Relaxed surfaces of GdNb3O6 (P6322)

Miller indices refer to the conventional cell with roughly a = 5.1 Å, c = 11.2 Å. A slab's termination, or an adsorbate's site, needn't be the most stable one. Unless it was free, the lattice is the bulk crystal's, which may come from another functional.

A (0001) slab (4 Gd, 12 Nb and 24 O atoms, net moment 28.7 μB), relaxed in r2SCAN:
40
Lattice="5.0574 0 0 0 8.7597 0 0 0 27.1075" pbc="T T F"
Gd 5.039 5.84 7.955
O 0.822 4.398 9.284
O 3.367 5.846 9.296
O 0.833 7.274 9.285
O 0.849 1.463 9.398
O 3.384 2.944 9.4
O 3.38 8.735 9.402
Nb 1.689 0.027 10.592
Nb 4.215 1.448 10.597
Nb 1.709 2.904 10.591
Nb 4.191 4.367 10.648
Nb 1.688 5.828 10.641
Nb 4.212 7.326 10.65
O 0.832 1.482 11.914
O 3.393 2.908 11.93
O 0.84 4.352 11.916
O 3.359 5.864 11.939
O 0.875 7.306 11.916
O 3.347 8.746 11.93
Gd 0.027 2.918 13.541
Gd 2.502 7.298 13.567
O 4.227 1.484 15.168
O 1.654 2.927 15.192
O 4.239 4.366 15.177
O 1.697 5.861 15.193
O 4.193 7.288 15.178
O 1.689 8.732 15.192
Nb 0.84 1.448 16.467
Nb 3.374 2.946 16.458
Nb 0.839 4.407 16.515
Nb 3.371 5.828 16.511
Nb 0.819 7.284 16.517
Nb 3.395 8.747 16.459
O 4.206 4.356 17.706
O 1.679 5.843 17.709
O 4.202 7.324 17.707
O 1.707 0.018 17.824
O 4.219 1.466 17.811
O 1.696 2.894 17.823
Gd 2.548 1.46 19.153

A (0001) slab (2 Gd, 6 Nb and 12 O atoms, net moment 13.9 μB), relaxed in r2SCAN with the first 10 atoms held:
20
Lattice="5.0574 0 0 -2.5287 4.3799 0 0 0 25.4787" pbc="T T F"
O 1.701 0.019 10.296
O 4.19 1.463 10.296
O 1.695 2.897 10.296
Gd 2.529 1.46 11.925
O 3.357 0.019 13.554
O 0.867 1.463 13.554
O 3.363 2.897 13.554
Nb 1.676 0 14.857
Nb -0.838 1.452 14.857
Nb 1.691 2.928 14.857
O 1.705 0.034 7.82
O 4.175 1.46 7.82
O 1.705 2.886 7.82
Nb 0.78 1.46 8.971
Nb -1.655 2.974 8.971
Nb 0.874 4.326 8.971
O 0.829 1.493 16.178
O -1.65 2.916 16.178
O 0.822 4.351 16.178
Gd 0 2.92 17.717

A (11-22) slab (10 Gd, 30 Nb and 60 O atoms, net moment 71.7 μB), relaxed in r2SCAN with the first 37 atoms held:
100
Lattice="8.7597 0 0 0 12.7715 0 0 0 26.9846" pbc="T T F"
Gd 2.92 0.689 11.417
Gd 1.46 7.075 11.417
O 1.483 11.635 11.538
O 4.361 11.638 11.532
O 7.296 11.622 11.568
Nb 0 10.105 11.796
Nb 2.928 10.099 11.809
Nb 5.832 10.099 11.809
O 1.463 4.922 12.298
O 4.399 4.906 12.334
O 7.277 4.908 12.329
O 0.019 8.243 12.822
O 2.897 8.241 12.828
O 5.843 8.228 12.858
Nb 1.452 3.05 13.348
Nb 7.308 3.05 13.348
Nb 4.38 3.044 13.361
O 2.916 1.527 13.588
O 5.862 1.514 13.618
O 8.741 1.512 13.624
Gd 5.84 6.074 13.739
Gd 7.3 12.46 13.739
O 2.916 10.621 13.89
O 5.862 10.634 13.86
O 8.741 10.636 13.854
Nb 1.452 9.098 14.131
Nb 4.38 9.104 14.118
Nb 7.308 9.098 14.131
O 5.843 3.92 14.62
O 0.019 3.905 14.656
O 2.897 3.907 14.651
O 4.399 7.242 15.144
O 7.277 7.239 15.15
O 1.463 7.226 15.18
Nb 0 2.043 15.683
Nb 2.928 2.048 15.67
Nb 5.832 2.048 15.67
O 5.848 6.069 7.69
O 5.852 10.143 8.341
O 2.946 10.278 8.379
O 8.746 10.288 8.36
Nb 1.468 4.977 8.756
Nb 4.393 5.06 8.756
Nb 7.28 5.097 8.754
O 5.893 3.538 8.94
O 8.699 3.531 8.946
O 2.951 3.606 8.969
Gd 5.815 8.154 9.17
O 5.922 12.599 9.201
Gd 7.31 1.496 9.288
O 8.719 12.627 9.321
Nb 1.469 11.087 9.421
Nb 4.357 11.141 9.427
O 2.914 12.584 9.384
Nb 7.341 11.086 9.456
O 0.015 5.938 9.942
O 2.917 5.954 9.932
O 5.834 5.952 10.135
O 4.401 9.249 10.506
O 7.272 9.222 10.521
O 1.463 9.225 10.555
Nb 2.937 4.068 11.027
Nb 5.829 4.064 11.032
Nb 8.757 4.055 11.035
O 1.478 2.55 11.292
O 4.368 2.546 11.299
O 7.297 2.542 11.275
O 7.306 0.532 15.927
O 1.472 0.527 15.978
O 4.37 0.531 15.977
Gd 1.461 5.071 16.071
Gd 2.932 11.455 16.075
O 1.475 9.627 16.176
O 4.372 9.628 16.173
O 7.298 9.633 16.207
Nb -0.001 8.107 16.447
Nb 2.933 8.102 16.444
Nb 5.829 8.104 16.467
O 1.463 2.907 16.943
O 4.398 2.889 16.98
O 7.277 2.929 16.956
O 0.035 6.219 17.502
O 2.902 6.227 17.537
O 5.824 6.234 17.5
Nb 1.528 1.065 18.024
Nb 7.277 1.064 17.977
Nb 4.37 1.006 18.053
O 2.919 12.32 18.101
Gd 7.319 10.632 18.208
O 5.883 12.299 18.244
Gd 5.834 4.066 18.287
O 8.696 12.416 18.392
O 2.904 8.613 18.483
O 8.73 8.689 18.531
O 5.894 8.665 18.572
Nb 7.325 7.116 18.744
Nb 1.462 7.209 18.719
Nb 4.35 7.195 18.715
O 2.886 1.856 19.123
O 5.899 1.997 19.131

A (11-21) slab (10 Gd, 30 Nb and 60 O atoms, net moment 70.1 μB), relaxed in r2SCAN with the first 33 atoms held:
100
Lattice="8.7597 0 0 4.3799 11.997 0 0 0 27.5382" pbc="T T F"
O 4.361 11.497 11.864
O 7.296 11.489 11.902
O 10.242 11.496 11.87
Nb 5.832 10.042 12.432
Nb 8.76 10.045 12.419
Nb 11.688 10.042 12.432
Gd 10.22 6.999 12.634
Nb 2.928 3.956 12.835
Nb 5.832 3.956 12.835
Nb 8.76 3.953 12.849
O 1.483 2.502 13.398
O 4.361 2.501 13.404
O 7.296 2.509 13.366
O 5.843 8.408 13.825
O 8.779 8.417 13.786
O 11.657 8.415 13.792
Gd 2.92 0.734 13.87
O 7.277 5.05 13.947
O 10.223 5.057 13.915
O 4.399 5.048 13.953
O 5.862 10.963 14.342
O 8.741 10.964 14.336
O 11.676 10.956 14.374
Nb 4.38 9.512 14.89
Nb 7.308 9.509 14.904
Nb 10.212 9.509 14.904
Gd 5.84 6.466 15.106
Nb 1.452 3.423 15.307
Nb 4.38 3.42 15.321
Nb 7.308 3.423 15.307
O 2.916 1.976 15.838
O 5.862 1.969 15.87
O 8.741 1.968 15.876
Nb 2.929 5.004 7.921
Nb 5.837 4.921 7.964
Nb 8.733 4.952 7.97
Gd 10.25 8.068 8.141
O 1.493 3.521 8.396
O 4.35 3.5 8.432
O 7.28 3.596 8.458
O 7.275 6.118 8.935
O 8.806 9.493 8.921
O 11.643 9.506 8.934
O 4.407 6.129 8.962
O 10.207 6.106 9.035
O 5.851 9.464 8.999
Gd 2.92 1.716 9.143
O 1.518 0.009 9.458
O 4.324 0.024 9.455
O 7.297 0.014 9.545
Nb 4.389 10.611 9.916
Nb 7.301 10.576 9.948
Nb 10.215 10.636 9.958
Gd 5.83 7.547 10.155
Nb 4.38 4.479 10.366
Nb 7.307 4.488 10.368
Nb 10.203 4.467 10.362
O 2.917 3.029 10.912
O 5.853 3.044 10.925
O 8.747 3.037 10.931
O 4.397 8.988 11.294
O 7.281 8.972 11.317
O 10.222 8.966 11.325
Gd 7.307 1.28 11.39
O 5.833 5.585 11.432
O 2.892 5.575 11.457
O 8.784 5.583 11.473
O 4.401 7.901 16.267
O 7.278 7.905 16.283
O 10.212 7.905 16.318
Gd 7.276 0.251 16.378
O 2.894 4.507 16.398
O 5.844 4.516 16.364
O 8.785 4.485 16.421
O 4.358 10.424 16.794
O 7.302 10.431 16.817
O 10.231 10.417 16.806
Nb 5.824 9.004 17.381
Nb 8.762 8.996 17.372
Nb 11.687 8.985 17.374
Gd 10.201 5.87 17.612
Nb 2.962 2.913 17.81
Nb 5.847 2.934 17.854
Nb 8.742 2.869 17.854
O 4.348 1.437 18.228
O 7.289 1.47 18.192
O 1.539 1.483 18.338
Gd 7.315 11.827 18.568
O 4.367 3.897 18.741
O 7.329 3.91 18.719
O 1.473 4.017 18.737
O 2.87 7.387 18.808
O 8.808 7.389 18.805
O 5.833 7.458 18.803
O 11.685 9.885 19.29
O 5.885 9.953 19.316
O 8.703 9.959 19.312
Nb 4.379 8.524 19.751
Nb 7.279 8.484 19.763
Nb 10.234 8.57 19.786
